Relaxed surfaces of SnPo (R3m)

Miller indices refer to the conventional cell with roughly a = 4.6 Å, c = 11.5 Å. A slab's termination, or an adsorbate's site, needn't be the most stable one. Unless it was free, the lattice is the bulk crystal's, which may come from another functional.

A (0001) slab (4 Po and 4 Sn atoms), relaxed in r2SCAN+rVV10 with the first 4 atoms held:
8
Lattice="4.5594 0 0 -2.2797 3.9485 0 0 0 27.4115" pbc="T T F"
Po 0 2.632 10.961
Sn 0 0 12.639
Po 2.28 1.316 14.772
Sn 0 2.632 16.45
Po 0 0 7.064
Sn 2.28 1.316 8.636
Po 0 0 18.772
Sn 2.28 1.316 20.389

A (11-20) slab (16 Po and 16 Sn atoms), relaxed in r2SCAN+rVV10 with the first 12 atoms held:
32
Lattice="6.4993 0 0 -0.2048 9.2613 0 0 0 32.5375" pbc="T T F"
Po 0.089 2.121 13.989
Sn 3.206 2.305 13.989
Po -0.013 6.752 13.989
Sn 3.103 6.936 13.989
Po 3.288 4.437 16.269
Sn -0.095 4.621 16.269
Po 3.185 9.067 16.269
Sn -0.198 9.251 16.269
Po 0.089 2.121 18.548
Sn 3.206 2.305 18.548
Po -0.013 6.752 18.548
Sn 3.103 6.936 18.548
Po 3.329 4.448 7.187
Sn 6.347 4.43 7.496
Po 0.095 2.087 9.413
Sn 3.174 2.396 9.413
Sn 3.136 6.593 9.406
Po 0.06 6.767 9.405
Sn -0.008 4.512 11.557
Po 3.323 4.499 11.676
Po 3.194 9.079 11.747
Sn 6.224 9.15 11.844
Sn 6.327 4.519 20.694
Po 3.297 4.448 20.79
Po 3.221 9.13 20.862
Sn -0.111 9.142 20.98
Sn 3.238 1.963 23.132
Po 0.163 2.137 23.132
Po -0.007 6.718 23.124
Sn 3.072 7.027 23.124
Sn 6.245 9.06 25.042
Po 3.227 9.079 25.35

A (01-15) slab (8 Po and 8 Sn atoms), relaxed in r2SCAN+rVV10 with the first 6 atoms held:
16
Lattice="4.5594 0 0 2.2797 7.6047 0 0 0 28.9442" pbc="T T F"
Sn 4.559 5.736 11.9
Po 4.559 0.339 13.086
Sn 2.28 2.319 13.879
Po 4.559 4.527 15.065
Sn 2.28 6.507 15.858
Po 2.28 1.11 17.044
Po 4.567 2.755 7.212
Sn 2.294 4.553 8.092
Po 4.559 7.086 9.133
Sn 4.566 1.362 9.895
Po 2.273 3.761 11.112
Sn 4.562 3.097 17.894
Po 2.271 5.372 19.018
Sn 4.554 7.384 19.764
Po 4.549 1.987 21.085
Sn 2.271 3.902 21.688

A (01-12) slab (5 Po and 5 Sn atoms), relaxed in r2SCAN+rVV10 with the first 2 atoms held:
10
Lattice="4.5594 0 0 0 4.6318 0 0 0 27.4246" pbc="T T F"
Sn 0 0.154 13.648
Po 2.28 2.657 13.777
Po 2.28 2.699 7.269
Sn 0 0.102 7.404
Sn 2.28 2.548 10.401
Po 0 0.399 10.454
Po 0 0.438 16.942
Sn 2.28 2.575 17.093
Sn 0 0.17 19.994
Po 2.28 2.765 20.198
